Relaxed crystal structures

LiZnIn7Te8 (R3m), relaxed in r2SCAN+rVV10:
{"group": "R3m", "cell": {"a": 8.583, "c": 26.803}, "sites": [["Li", "3a", 0, 0, 0.887], ["Zn", "3a", 0, 0, 1.0008], ["In", "3a", 0, 0, 0.0973], ["In", "9b", 0.4962, 0.5038, 0.0013], ["In", "9b", 0.4974, 0.5026, 0.105], ["Te", "3a", 0, 0, 0.2799], ["Te", "9b", 0.5057, 0.4943, 0.2881], ["Te", "3a", 0, 0, 0.493], ["Te", "9b", 0.5006, 0.4994, 0.4892]]}

KNaIn2Te4 (P4/mcc), relaxed in r2SCAN+rVV10:
{"group": "P4/mcc", "cell": {"a": 8.438, "c": 7.257}, "sites": [["K", "2a", 0, 0, 0.25], ["Na", "2c", 0.5, 0.5, 0.25], ["In", "4f", 0, 0.5, 0.25], ["Te", "8m", 0.1875, 0.675, 0]]}

CsNa3In4Te8 (P4/mcc), relaxed in r2SCAN+rVV10:
{"group": "P4/mcc", "cell": {"a": 12.016, "c": 7.263}, "sites": [["Cs", "2a", 0, 0, 0.25], ["Na", "2c", 0.5, 0.5, 0.25], ["Na", "4f", 0, 0.5, 0.25], ["In", "8j", 0.2558, 0.2558, 0.25], ["Te", "8m", 0.0744, 0.2673, 0], ["Te", "8m", 0.4343, 0.2534, 0]]}

CsNa3In4Te8 (Cc), relaxed in r2SCAN+rVV10:
{"group": "Cc", "cell": {"a": 11.965, "b": 12.53, "c": 16.379, "beta": 100.67}, "sites": [["Cs", "4a", 0.466, 0.1985, 0.122], ["Na", "4a", 0.5287, 0.8935, 0.8981], ["Na", "4a", 0.2744, 0.1334, 0.6122], ["Na", "4a", 0.8905, 0.9722, 0.3858], ["In", "4a", 0.4163, 0.1958, 0.8511], ["In", "4a", 0.6302, 0.8311, 0.1563], ["In", "4a", 0.1892, 0.0893, 0.3414], ["In", "4a", 0.891, 0.9274, 0.6497], ["Te", "4a", 0.0719, 0.9481, 0.2279], ["Te", "4a", -0.0102, 0.4491, 0.2428], ["Te", "4a", 0.2389, 0.4407, 0.044], ["Te", "4a", 0.8359, 0.5405, 0.9506], ["Te", "4a", 0.3028, 0.2582, 0.2852], ["Te", "4a", 0.7605, 0.8375, 0.7589], ["Te", "4a", 0.4678, 0.2825, 0.5423], ["Te", "4a", 0.559, 0.6613, 0.4543]]}

CsNa3In4Te8 (Pccm), relaxed in r2SCAN+rVV10:
{"group": "Pccm", "cell": {"a": 16.84, "b": 8.575, "c": 7.261}, "sites": [["Cs", "2e", 0, 0, 0.25], ["Na", "2f", 0.5, 0, 0.25], ["Na", "4j", 0.2594, 0.5, 0.25], ["In", "2g", 0, 0.5, 0.25], ["In", "2h", 0.5, 0.5, 0.25], ["In", "4i", 0.2588, 0, 0.25], ["Te", "4q", 0.0989, 0.6619, 0], ["Te", "4q", 0.5911, 0.6776, 0], ["Te", "4q", 0.1733, 0.1891, 0], ["Te", "4q", 0.349, 0.8206, 0]]}
